Relaxed structures: In0.875Al0.125P0.9375Sb0.0625/In0.25Al0.75P0.5Sb0.5 on InP(110)

Each layer is strained to the substrate's lattice, and an alloy is one quasirandom cell.

Bulk In0.875Al0.125P0.9375Sb0.0625, strained in its (110) plane (2 Al, 14 In, 15 P and 1 Sb atoms), relaxed in r2SCAN+rVV10:
32
Lattice="8.3226 0 0 0 11.77 0 0 0 8.2836" pbc="T T T"
In 4.183 0.031 1.021
P 6.213 4.368 0.96
In 4.176 5.893 1.037
In 8.298 5.859 1.016
P 2.108 10.255 1.048
P 2.095 4.455 1.062
P 6.229 10.237 1.054
In 8.322 11.668 1.135
P 0 1.475 3.106
P 4.157 1.507 3.114
In 2.063 2.969 3.129
In 6.253 2.966 3.126
P 4.172 7.328 3.108
In 2.078 8.755 3.125
In 6.244 8.76 3.124
P 8.307 7.236 3.206
In 8.321 11.676 5.08
In 4.182 0.035 5.189
P 1.989 4.544 5.153
In 4.172 5.887 5.177
Al 8.301 5.866 5.193
P 2.116 10.284 5.166
P 6.219 10.267 5.159
P 6.317 4.458 5.253
P 8.32 7.267 7.144
P 4.267 1.595 7.234
In 2.192 3.078 7.227
Al 6.123 3.094 7.229
P 4.16 7.358 7.248
In 2.059 8.795 7.232
In 6.262 8.793 7.231
Sb 8.233 1.56 7.251

A superlattice of the two layers (28 Al, 36 In, 46 P and 18 Sb atoms), relaxed in r2SCAN:
128
Lattice="8.3226 0 0 0 11.77 0 0 0 33.2592" pbc="T T T"
P 6.28 4.305 0.916
In 4.201 5.809 0.896
P 6.257 10.099 0.907
In 8.268 11.684 0.949
P 2.059 4.413 1.009
In 8.294 5.88 0.97
P 2.038 10.197 1.059
In 4.183 11.594 1.149
P 0.003 1.411 2.988
P 4.164 7.24 3
In 6.253 8.671 3.033
P 4.158 1.45 3.124
In 2.059 2.932 3.086
In 6.263 2.904 3.087
In 2.059 8.675 3.103
P 8.305 7.161 3.206
In 0.001 11.6 4.969
P 1.992 4.475 5.129
In 4.171 5.832 5.106
P 2.127 10.221 5.124
P 6.215 10.192 5.074
P 6.311 4.392 5.212
Al 8.3 5.786 5.18
In 4.19 11.751 5.191
P 8.319 7.2 7.123
P 4.273 1.527 7.235
Sb 8.225 1.478 7.159
In 2.189 2.996 7.193
Al 6.124 3.029 7.183
P 4.163 7.294 7.19
In 2.059 8.728 7.181
In 6.263 8.735 7.174
P 6.22 4.303 9.189
P 2.096 4.391 9.301
In 4.182 5.827 9.272
In 8.3 5.798 9.288
P 2.107 10.193 9.269
P 6.235 10.161 9.308
In 4.19 11.727 9.296
In 8.322 11.606 9.351
P 0.004 1.4 11.337
In 6.257 2.891 11.34
In 2.077 8.684 11.328
P 4.155 1.441 11.385
In 2.059 2.913 11.368
P 4.172 7.261 11.352
In 6.251 8.686 11.393
P 8.314 7.163 11.498
In 0.008 11.588 13.314
P 6.309 4.413 13.438
P 1.996 4.481 13.399
In 4.172 5.835 13.439
P 2.124 10.201 13.358
P 6.225 10.188 13.443
In 4.188 11.721 13.449
Al 8.297 5.799 13.505
Sb 8.236 1.533 15.435
Al 6.129 3.027 15.357
In 2.048 8.682 15.391
P 4.32 1.489 15.513
In 2.232 2.995 15.457
P 8.285 7.209 15.498
P 4.178 7.299 15.534
In 6.253 8.785 15.574
Al 4.39 0.085 17.472
Sb 6.234 4.476 17.609
Al 4.192 6.095 17.552
Sb 2.191 10.384 17.559
In 8.158 0.022 17.694
Sb 2.061 4.615 17.691
Al 8.253 6.16 17.66
P 6.155 10.259 17.72
Sb 4.242 1.458 19.736
P 8.133 7.457 19.743
Al 2.129 3.022 19.767
Sb 4.288 7.421 19.834
Al 6.339 9.034 19.799
Al 6.221 3.193 19.941
In 1.94 8.876 19.873
Sb 8.283 1.58 19.963
Sb 2.054 4.681 21.795
Al 8.127 6.118 21.8
Al 4.189 11.531 21.786
P 6.297 4.56 21.892
P 6.287 10.268 21.885
P 2.023 10.436 21.881
Al 4.369 5.944 22.011
Al 8.272 11.688 22
Al 6.388 3.025 23.728
Sb 4.295 1.415 23.823
P 8.154 1.466 23.779
In 2.079 8.736 23.782
In 1.928 2.875 23.887
P 4.318 7.429 23.857
P 8.17 7.425 23.852
Al 6.251 8.868 23.887
Al 4.219 6.086 25.81
In 8.119 0.104 25.901
Sb 6.283 4.475 25.971
Sb 2.027 4.653 26.015
Al 8.235 6.235 25.976
P 6.223 10.166 25.958
Sb 2.129 10.383 25.995
Al 4.411 11.685 25.976
Sb 4.245 1.468 28.111
Al 2.126 3.045 28.098
Sb 4.282 7.402 28.113
P 8.131 7.438 28.087
Al 6.355 9.009 28.085
Sb 8.284 1.574 28.242
Al 6.232 3.196 28.318
In 1.92 8.855 28.288
Al 8.127 6.094 30.106
Al 4.191 11.539 30.147
Sb 2.051 4.67 30.152
P 6.286 10.264 30.163
P 6.298 4.536 30.29
Al 4.366 5.94 30.309
P 2.026 10.449 30.275
Al 8.268 11.704 30.314
P 4.297 7.422 32.146
P 8.197 7.412 32.11
Al 6.253 8.822 32.141
Sb 4.271 1.435 32.163
P 8.165 1.43 32.154
Al 6.383 3.02 32.182
In 2.081 8.779 32.199
In 1.92 2.883 32.253
